Relaxed surfaces of Hf4O5N2 (I4cm)

Miller indices refer to the conventional cell with roughly a = 10.2 Å, c = 10.2 Å. A slab's termination, or an adsorbate's site, needn't be the most stable one. Unless it was free, the lattice is the bulk crystal's, which may come from another functional.

A (111) slab (64 Hf, 32 N and 80 O atoms), relaxed in r2SCAN with the first 82 atoms held:
176
Lattice="14.3537 0 0 7.1768 12.4576 0 0 0 25.7971" pbc="T T F"
O 17.942 10.175 10.631
N 6.963 10.432 10.642
N 14.568 10.432 10.642
N 6.963 4.182 10.672
N 14.568 4.182 10.672
O 10.765 10.969 10.746
O 2.041 1.228 10.762
O 5.136 1.228 10.762
O 9.143 7.164 10.878
O 12.387 7.164 10.878
O 10.765 4.46 11.142
Hf 5.35 5.34 11.111
Hf 16.181 5.34 11.111
Hf 10.765 8.696 11.265
Hf 8.681 11.42 11.321
Hf 12.849 11.42 11.321
Hf 8.681 5.154 11.374
Hf 12.849 5.154 11.374
Hf 6.874 2.293 11.513
Hf 14.657 2.293 11.513
Hf 7.177 8.473 11.478
Hf 14.354 8.473 11.478
Hf 3.588 2.418 11.601
Hf 10.765 2.418 11.601
Hf 16.181 11.235 11.584
Hf 19.704 11.235 11.584
Hf 17.942 8.347 11.761
N 8.989 9.511 11.948
N 12.541 9.511 11.948
O 7.44 0.152 11.988
O 14.09 0.152 11.988
O 10.765 0.337 12.027
O 8.85 2.982 11.999
O 12.681 2.982 11.999
O 6.913 6.183 12.27
O 14.617 6.183 12.27
N 5.364 9.264 12.298
N 16.166 9.264 12.298
O 5.14 3.566 12.411
O 16.39 3.566 12.411
O 17.942 6.281 12.431
O 10.765 8.247 13.366
O 9.143 11.629 13.381
O 12.387 11.629 13.381
O 3.588 1.879 13.564
N 6.963 2.136 13.575
N 14.568 2.136 13.575
N 7.391 8.344 13.605
N 14.14 8.344 13.605
O 10.765 2.672 13.679
O 9.218 5.39 13.696
O 12.312 5.39 13.696
O 16.32 11.325 13.811
O 19.564 11.325 13.811
Hf 9.004 9.501 14.044
Hf 12.527 9.501 14.044
O 17.942 8.622 14.075
Hf 10.765 0.4 14.198
Hf 8.681 3.124 14.254
Hf 12.849 3.124 14.254
Hf 5.672 9.316 14.308
Hf 15.858 9.316 14.308
Hf 7.177 0.176 14.411
Hf 14.354 0.176 14.411
Hf 7.48 6.454 14.446
Hf 14.051 6.454 14.446
Hf 1.827 2.939 14.518
Hf 5.35 2.939 14.518
Hf 10.765 6.58 14.534
Hf 17.942 6.58 14.534
Hf 3.588 0.051 14.694
N 8.989 1.215 14.881
N 12.541 1.215 14.881
O 6.913 4.314 14.922
O 14.617 4.314 14.922
O 5.504 7.143 14.932
O 16.027 7.143 14.932
O 3.588 4.498 14.96
N 1.813 0.968 15.232
N 5.364 0.968 15.232
O 7.44 10.344 15.203
O 14.09 10.344 15.203
N 7.304 0.057 7.551
O 10.765 0.138 7.557
N 14.227 0.057 7.551
O 17.942 6.69 7.613
O 8.96 3.064 7.654
O 12.57 3.064 7.654
N 7.302 6.24 7.667
N 14.228 6.24 7.667
O 10.765 6.355 7.776
O 1.755 2.935 7.93
O 5.422 2.935 7.93
O 3.588 0.394 8.129
O 16.401 9.526 8.06
O 19.483 9.526 8.06
Hf 8.932 1.133 8.213
Hf 12.599 1.133 8.213
Hf 3.588 4.581 8.326
Hf 5.613 7.265 8.349
Hf 15.917 7.265 8.349
Hf 1.441 1.048 8.487
Hf 5.736 1.048 8.487
Hf 7.184 4.317 8.524
Hf 14.346 4.317 8.524
Hf 8.985 6.976 8.626
Hf 12.545 6.976 8.626
Hf 6.825 10.601 8.647
Hf 14.706 10.601 8.647
Hf 17.942 10.788 8.6
Hf 10.765 4.128 8.722
Hf 10.765 10.886 8.792
O 7.542 8.583 8.853
O 13.989 8.583 8.853
N 5.295 5.349 9.048
N 16.236 5.349 9.048
O 10.765 8.819 9.065
O 8.833 11.35 9.124
O 12.697 11.35 9.124
N 9.012 5.059 9.342
N 12.519 5.059 9.342
O 16.34 11.876 9.501
O 19.544 11.876 9.501
O 7.442 1.737 9.564
O 14.088 1.737 9.564
O 10.765 2.167 9.558
O 3.588 4.053 10.409
O 5.328 7.481 10.426
O 16.203 7.481 10.426
O 9.216 7.735 15.332
O 12.314 7.735 15.332
O 10.765 10.441 15.381
O 9.162 3.475 16.255
O 12.368 3.475 16.255
O 17.942 12.356 16.407
O 10.765 6.028 16.485
N 7.436 6.311 16.462
N 14.095 6.311 16.462
O 16.397 9.387 16.451
O 19.487 9.387 16.451
N 7.462 0.029 16.638
N 14.069 0.029 16.638
O 17.942 6.751 16.622
O 2.148 3.01 16.71
O 5.029 3.01 16.71
Hf 9.002 1.442 16.949
Hf 12.528 1.442 16.949
O 3.588 0.283 17.114
Hf 3.588 4.618 17.137
Hf 5.747 7.212 17.104
Hf 15.783 7.212 17.104
Hf 1.491 1.002 17.187
Hf 5.686 1.002 17.187
Hf 6.891 10.518 17.316
Hf 14.64 10.518 17.316
Hf 7.234 4.433 17.365
Hf 14.296 4.433 17.365
Hf 10.765 10.555 17.421
Hf 17.942 10.652 17.408
Hf 9.007 7.128 17.454
Hf 12.523 7.128 17.454
Hf 10.765 4.305 17.675
O 7.325 2.33 17.813
O 14.205 2.33 17.813
O 10.765 8.537 17.789
O 10.765 2.161 17.946
O 7.353 8.455 17.891
O 14.178 8.455 17.891
O 8.867 11.111 17.888
O 12.664 11.111 17.888
N 5.439 5.381 17.959
N 16.091 5.381 17.959
N 8.989 5.263 18.343
N 12.541 5.263 18.343
O 16.274 10.999 18.428
O 19.61 10.999 18.428

A (100) slab (48 Hf, 24 N and 60 O atoms), relaxed in r2SCAN with the first 52 atoms held:
132
Lattice="10.1496 0 0 0 10.1825 0 0 0 29.861" pbc="T T F"
Hf 7.398 0.21 12.179
Hf 9.922 2.469 12.211
Hf 2.752 5.301 12.179
Hf 0.228 7.56 12.211
Hf 2.323 0.21 12.607
Hf 4.847 2.469 12.575
Hf 7.827 5.301 12.607
Hf 5.303 7.56 12.575
O 6.279 3.826 13.354
O 3.871 8.917 13.354
N 6.205 1.27 13.497
N 3.945 6.361 13.497
O 8.795 1.053 13.576
O 1.354 6.144 13.576
O 3.498 3.826 13.726
O 6.652 8.917 13.726
N 3.642 1.27 13.8
O 1.097 1.768 13.833
O 9.056 3.999 13.836
N 6.508 6.361 13.8
O 9.052 6.86 13.833
O 1.094 9.09 13.836
Hf 7.43 2.469 14.703
Hf 2.719 7.56 14.703
Hf 5.075 0.15 14.93
Hf 0 0.363 14.93
Hf 5.075 5.241 14.93
Hf 0 5.455 14.93
Hf 2.719 2.469 15.158
Hf 7.43 7.56 15.158
O 9.052 1.768 16.028
O 1.094 3.999 16.025
O 1.097 6.86 16.028
O 9.056 9.09 16.025
N 6.508 1.27 16.061
O 6.652 3.826 16.135
N 3.642 6.361 16.061
O 3.498 8.917 16.135
O 1.354 1.053 16.285
O 8.795 6.144 16.285
N 3.945 1.27 16.364
N 6.205 6.361 16.364
O 3.871 3.826 16.507
O 6.279 8.917 16.507
Hf 7.827 0.21 17.254
Hf 5.303 2.469 17.286
Hf 2.323 5.301 17.254
Hf 4.847 7.56 17.286
Hf 0.228 2.469 17.65
Hf 9.922 7.56 17.65
Hf 2.752 0.21 17.682
Hf 7.398 5.301 17.682
O 8.795 3.922 6.734
O 1.355 9.013 6.734
Hf 10.133 2.594 7.548
Hf 0.017 7.685 7.548
Hf 2.661 0.116 7.62
Hf 7.488 5.208 7.62
N 1.275 1.05 8.542
N 8.929 1.586 8.526
N 8.874 6.142 8.542
N 1.221 6.677 8.526
O 6.421 0.932 8.625
O 3.777 1.609 8.561
O 3.728 6.024 8.625
O 6.373 6.7 8.561
O 0.99 3.686 8.851
O 6.542 4.068 8.91
O 9.159 8.777 8.851
O 3.607 9.159 8.91
Hf 7.494 2.353 9.682
Hf 2.656 7.444 9.682
Hf 5.042 0.342 9.769
Hf 5.107 5.433 9.769
Hf 9.959 0.209 9.96
Hf 2.316 2.395 10.001
Hf 0.19 5.3 9.96
Hf 7.833 7.486 10.001
O 3.981 3.953 10.888
O 6.168 9.044 10.888
O 6.071 1.683 11.017
O 8.611 3.837 11.047
O 4.079 6.774 11.017
O 1.539 8.929 11.047
N 8.646 1.305 11.05
N 1.503 6.397 11.05
O 3.651 1.131 11.176
N 1.107 1.295 11.219
O 6.498 6.222 11.176
N 9.043 6.386 11.219
O 1.245 3.851 11.484
O 8.904 8.942 11.484
O 8.904 3.851 18.377
O 1.245 8.942 18.377
N 9.043 1.295 18.642
N 1.107 6.386 18.642
O 6.498 1.131 18.685
O 3.651 6.222 18.685
N 1.503 1.305 18.811
O 4.079 1.683 18.844
O 1.539 3.837 18.814
N 8.646 6.397 18.811
O 6.071 6.774 18.844
O 8.611 8.929 18.814
O 6.168 3.953 18.973
O 3.981 9.044 18.973
Hf 0.19 0.209 19.901
Hf 7.833 2.395 19.86
Hf 9.959 5.3 19.901
Hf 2.316 7.486 19.86
Hf 5.107 0.342 20.092
Hf 5.042 5.433 20.092
Hf 2.656 2.353 20.179
Hf 7.494 7.444 20.179
O 9.159 3.686 21.01
O 3.607 4.068 20.951
O 0.99 8.777 21.01
O 6.542 9.159 20.951
O 3.728 0.932 21.236
O 6.421 6.024 21.236
N 8.874 1.05 21.319
N 1.221 1.586 21.334
O 6.373 1.609 21.3
N 1.275 6.142 21.319
O 3.777 6.7 21.3
N 8.929 6.677 21.334
Hf 7.488 0.116 22.241
Hf 2.661 5.208 22.241
Hf 0.017 2.594 22.312
Hf 10.133 7.685 22.312
O 1.355 3.922 23.127
O 8.795 9.013 23.127

A (101) slab (32 Hf, 16 N and 40 O atoms), relaxed in r2SCAN with the first 35 atoms held:
88
Lattice="8.7993 0 0 2.9458 8.2916 0 0 0 28.2664" pbc="T T F"
Hf 6.105 0.982 11.417
N 8.201 0.961 11.424
O 4.811 4.74 11.538
O 2.259 2.934 11.561
Hf 8.887 2.906 11.61
Hf 2.969 8.029 12.924
O 5.225 8.243 12.891
N 6.548 6.006 12.988
O 4.783 2.037 13.11
O 2.298 5.904 13.066
Hf 6.105 4.031 13.181
N 8.201 4.035 13.203
Hf 8.674 6.124 13.213
O 6.763 0.036 13.33
Hf 2.678 1.891 13.363
O 9.399 1.767 13.578
O 4.944 4.964 14.691
Hf 5.843 7.008 14.688
O 2.279 3.267 14.809
N 7.852 7.297 14.804
Hf 5.447 1.002 14.9
O 6.763 2.844 14.955
Hf 8.823 3.345 15.011
N 9.505 5.327 15.018
O 3.131 0.867 15.132
Hf 2.767 5.322 15.204
O 3.521 7.358 15.155
O 6.571 0.084 16.485
Hf 8.56 6.322 16.518
N 4.906 2.08 16.582
O 9.374 1.745 16.705
O 6.333 6.401 16.66
Hf 2.897 2.324 16.776
Hf 5.729 4.044 16.807
N 3.602 4.297 16.797
O 4.468 6.409 7.298
N 3.753 1.012 7.482
N 1.748 3.453 7.504
O 7.958 0.878 7.651
Hf 2.921 5.135 7.777
O 8.101 7.03 7.848
O 6.418 2.959 7.923
Hf 8.672 2.8 8.001
Hf 6.098 7.389 7.974
Hf 5.816 0.938 8.073
Hf 2.897 2.1 8.928
O 3.854 4.099 9.168
N 10.805 6.095 9.208
O 0.844 1.818 9.423
O 8.148 4.019 9.527
O 6.403 5.889 9.571
Hf 11.567 8.221 9.619
O 2.596 0.035 9.662
Hf 5.925 3.862 9.692
Hf 8.727 6.32 9.718
N 9.526 8.285 9.692
O 4.894 1.921 9.834
Hf 2.767 5.187 11.104
N 3.622 7.045 11.156
O 9.464 5.245 11.314
Hf 5.691 6.843 11.314
O 6.69 3.011 11.375
O 7.859 7.462 11.369
O 8.048 4.275 16.828
Hf 11.47 8.154 16.912
O 10.674 6.204 17.162
O 3.27 0.831 18.237
Hf 5.671 1.151 18.34
O 3.791 7.371 18.415
O 2.102 3.064 18.451
Hf 8.695 2.842 18.571
N 6.591 3.009 18.565
Hf 2.972 5.003 18.603
O 7.716 0.687 18.676
N 5.083 5.163 18.752
Hf 5.849 7.097 18.844
O 8.056 7.218 18.784
O 9.46 4.779 19.226
Hf 2.755 1.845 20.047
O 4.913 1.743 20.155
Hf 5.6 3.873 20.158
Hf 3.194 8.279 20.239
N 9.417 1.968 20.287
Hf 8.749 6.13 20.319
O 3.496 3.879 20.412
N 5.248 8.077 20.526
O 7.06 5.166 20.853
O 10.45 7.043 20.866

A (110) slab (32 Hf, 16 N and 40 O atoms), relaxed in r2SCAN with the first 33 atoms held:
88
Lattice="8.7993 0 0 -2.9077 8.305 0 0 0 29.3491" pbc="T T F"
Hf 8.431 0.004 13.125
O 3.584 1.532 13.125
Hf 5.662 1.78 13.125
O 7.767 2.072 13.125
Hf 3.072 3.806 13.125
O 5.243 3.862 13.125
O 0.972 4.262 13.125
Hf -0.191 5.932 13.125
O -2.152 6.478 13.125
O 3.207 8.041 13.125
O 0.947 0.88 14.747
O -1.004 4.786 14.677
O 3.463 5.337 14.747
O 0.651 7.12 14.672
Hf 0.29 3.009 14.887
N 2.386 2.993 14.901
Hf 5.69 5.421 14.887
N 4.982 7.393 14.901
O 5.263 1.217 15.04
Hf 3.007 1.082 15.209
Hf 2.973 7.348 15.209
O 7.928 2.17 16.45
O 5.282 4.047 16.45
Hf -0.102 6.058 16.41
N 0.733 4.166 16.499
N -2.164 6.221 16.499
Hf 2.859 4.03 16.713
Hf 5.805 8.183 16.713
N 6.586 0.013 16.928
N 3.689 2.068 16.928
Hf 5.751 1.905 17.017
O 2.074 6.322 16.977
O -0.572 8.199 16.977
O 1.225 7.929 7.048
N 1.885 2.802 7.508
N 4.968 6.858 7.508
O 0.51 0.784 7.747
O 6.659 3.185 7.747
O 3.517 4.893 7.747
Hf 2.652 0.856 7.779
Hf 2.878 6.938 7.779
Hf -0.068 2.703 8.071
Hf 5.519 4.981 8.071
N 6.342 0.006 9.143
N 3.763 1.835 9.143
Hf 2.638 3.764 9.146
Hf 5.626 7.886 9.146
Hf 5.775 1.938 9.334
N 0.499 4.081 9.481
N 6.632 5.972 9.481
O 2.014 6.178 9.52
O -0.688 8.095 9.52
O 8.028 1.873 9.898
O 4.969 4.043 9.898
Hf -0.154 5.984 9.963
Hf 2.97 1.078 11.094
Hf 2.982 7.312 11.094
O 5.275 1.233 11.224
N 2.373 3.04 11.201
N 5.031 7.396 11.201
Hf 0.313 2.943 11.35
Hf 5.62 5.42 11.35
O -0.99 4.806 11.536
O 0.639 7.102 11.635
O 1.053 0.963 11.869
O 3.507 5.464 11.869
Hf -0.013 3.175 18.196
Hf 5.947 5.19 18.196
O -0.642 5.297 18.387
N 2.002 3.165 18.464
N 5.272 7.088 18.464
Hf 2.846 1.206 18.626
Hf 3.144 7.237 18.626
O 0.477 1.154 18.65
O 6.55 3.031 18.746
O 3.878 4.984 18.65
O 4.861 0.65 18.771
Hf 2.561 4.133 20.037
O 1.852 6.188 20.005
O -0.625 7.945 20.005
Hf 6 7.936 20.037
Hf -0.221 5.891 20.225
O 6.975 0.193 20.382
O 3.731 2.495 20.382
O 0.501 3.993 20.419
O 6.549 5.945 20.419
Hf 5.8 1.975 20.454
O 6.423 2.852 21.877

A (110) slab (64 Hf, 32 N and 80 O atoms), relaxed in r2SCAN with the first 64 atoms held:
176
Lattice="8.7993 0 0 -2.9838 16.61 0 0 0 29.3537" pbc="T T F"
Hf 5.881 0.957 12.593
Hf 5.915 7.223 12.593
Hf -0.011 9.262 12.593
Hf 0.023 15.528 12.593
O -0.628 7.088 12.762
O 2.279 15.393 12.762
N 7.89 0.912 12.901
Hf -0.201 2.884 12.915
Hf 3.198 5.296 12.915
N 5.293 5.312 12.901
N 1.998 9.217 12.901
Hf 2.706 11.189 12.915
N -0.598 13.617 12.901
Hf 6.105 13.601 12.915
O 3.559 1.185 13.13
O 6.371 2.968 13.055
O 1.904 3.519 13.125
O 3.855 7.425 13.055
O 6.467 9.49 13.13
O 0.479 11.273 13.055
O 4.811 11.824 13.125
O -2.037 15.73 13.055
O 6.115 0.264 14.677
O 0.755 1.827 14.677
Hf 2.716 2.373 14.677
O 3.88 4.043 14.677
O -0.649 4.442 14.677
Hf 5.979 4.499 14.677
O 1.875 6.233 14.677
Hf -0.229 6.525 14.677
O 6.491 6.773 14.677
Hf 2.539 8.301 14.677
O 0.223 8.569 14.677
O 3.663 10.132 14.677
Hf 5.624 10.678 14.677
O -2.012 12.348 14.677
O 2.259 12.747 14.677
Hf 0.088 12.804 14.677
O 4.783 14.538 14.677
Hf 2.678 14.83 14.677
O 0.6 15.078 14.677
Hf 5.447 16.606 14.677
O 3.559 1.185 16.224
O 1.904 3.519 16.229
O 6.467 9.49 16.224
O 4.811 11.824 16.229
O 6.371 2.968 16.299
O 3.855 7.425 16.299
O 0.479 11.273 16.299
O -2.037 15.73 16.299
Hf -0.201 2.884 16.438
Hf 3.198 5.296 16.438
Hf 2.706 11.189 16.438
Hf 6.105 13.601 16.438
N 7.89 0.912 16.453
N 5.293 5.312 16.453
N 1.998 9.217 16.453
N -0.598 13.617 16.453
O -0.628 7.088 16.592
O 2.279 15.393 16.592
Hf 5.881 0.957 16.761
Hf 5.915 7.223 16.761
Hf -0.011 9.262 16.761
Hf 0.023 15.528 16.761
O 4.052 9.823 6.532
O 7.317 5.133 6.768
O 1.473 7.348 6.942
O 3.67 4.691 7.193
Hf 5.56 4.14 7.285
Hf -0.005 6.186 7.548
O 5.522 2.254 7.575
Hf 3.147 8.31 7.588
Hf 5.746 10.063 7.554
O -1.088 9.881 7.685
O 5.323 8.195 7.9
O 1.835 15.876 8.846
O -0.972 7.229 8.863
N 2.386 9.491 8.939
O 0.825 5.164 9.064
N -0.981 13.427 9.106
Hf 5.874 1.056 9.194
Hf 3.194 4.799 9.175
N 5.398 4.796 9.162
Hf 0.234 9.669 9.209
O 5.2 11.021 9.183
O 3.778 13.374 9.248
N 7.883 1.525 9.264
O 2.316 2.9 9.313
O 3.478 6.889 9.287
Hf -0.136 15.33 9.33
Hf 5.725 6.896 9.41
O -2.265 15.6 9.617
Hf 0.291 3.002 9.734
Hf 3.03 11.439 9.722
O 0.98 11.465 9.703
Hf 5.872 13.64 9.683
N 0.695 8.332 10.747
Hf 2.79 14.634 10.688
O 2.846 0.224 10.815
O 5.119 2.138 10.79
Hf -0.016 6.403 10.826
O -1.055 10.171 10.824
O 5.211 8.312 10.866
Hf -0.244 12.603 10.949
N 0.717 14.451 10.868
N 3.478 16.559 10.858
Hf 8.508 0.152 10.988
N 6.698 6.198 10.998
Hf 2.794 8.33 11.142
O -0.658 4.107 11.248
Hf 5.791 4.221 11.248
N 3.66 4.252 11.184
N 6.451 12.448 11.232
N 0.843 1.96 11.341
Hf 2.885 2.239 11.309
N 3.635 10.307 11.273
Hf 5.722 10.521 11.355
O 4.943 14.546 11.432
O 2.522 12.633 11.474
O 1.861 6.225 11.666
O 1.861 6.225 17.687
O 2.522 12.633 17.88
O 4.943 14.546 17.921
N 0.843 1.96 18.013
Hf 2.885 2.239 18.044
Hf 5.722 10.521 17.999
O -0.658 4.107 18.105
Hf 5.791 4.221 18.106
N 3.635 10.307 18.081
N 6.451 12.448 18.122
N 3.66 4.252 18.17
Hf 2.794 8.33 18.211
Hf 8.508 0.152 18.365
N 6.698 6.198 18.355
Hf -0.244 12.603 18.405
O 2.846 0.224 18.539
Hf -0.016 6.403 18.528
O 5.211 8.312 18.487
O -1.055 10.171 18.529
N 0.717 14.451 18.486
N 3.478 16.559 18.496
O 5.119 2.138 18.564
N 0.695 8.332 18.607
Hf 2.79 14.634 18.666
Hf 0.291 3.002 19.619
Hf 3.03 11.439 19.632
O 0.98 11.465 19.651
Hf 5.872 13.64 19.671
O -2.265 15.6 19.737
Hf 5.725 6.896 19.944
O 2.316 2.9 20.041
Hf -0.136 15.33 20.023
N 7.883 1.525 20.089
O 3.478 6.889 20.066
Hf 0.234 9.669 20.145
O 3.778 13.374 20.105
Hf 5.874 1.056 20.16
Hf 3.194 4.799 20.179
N 5.398 4.796 20.191
O 5.2 11.021 20.171
N -0.981 13.427 20.248
O 0.825 5.164 20.29
N 2.386 9.491 20.415
O -0.972 7.229 20.49
O 1.835 15.876 20.507
O 5.323 8.195 21.454
O -1.088 9.881 21.668
O 5.522 2.254 21.779
Hf -0.005 6.186 21.806
Hf 3.147 8.31 21.766
Hf 5.746 10.063 21.8
Hf 5.56 4.14 22.069
O 3.67 4.691 22.16
O 1.473 7.348 22.412
O 7.317 5.133 22.586
O 4.052 9.823 22.822
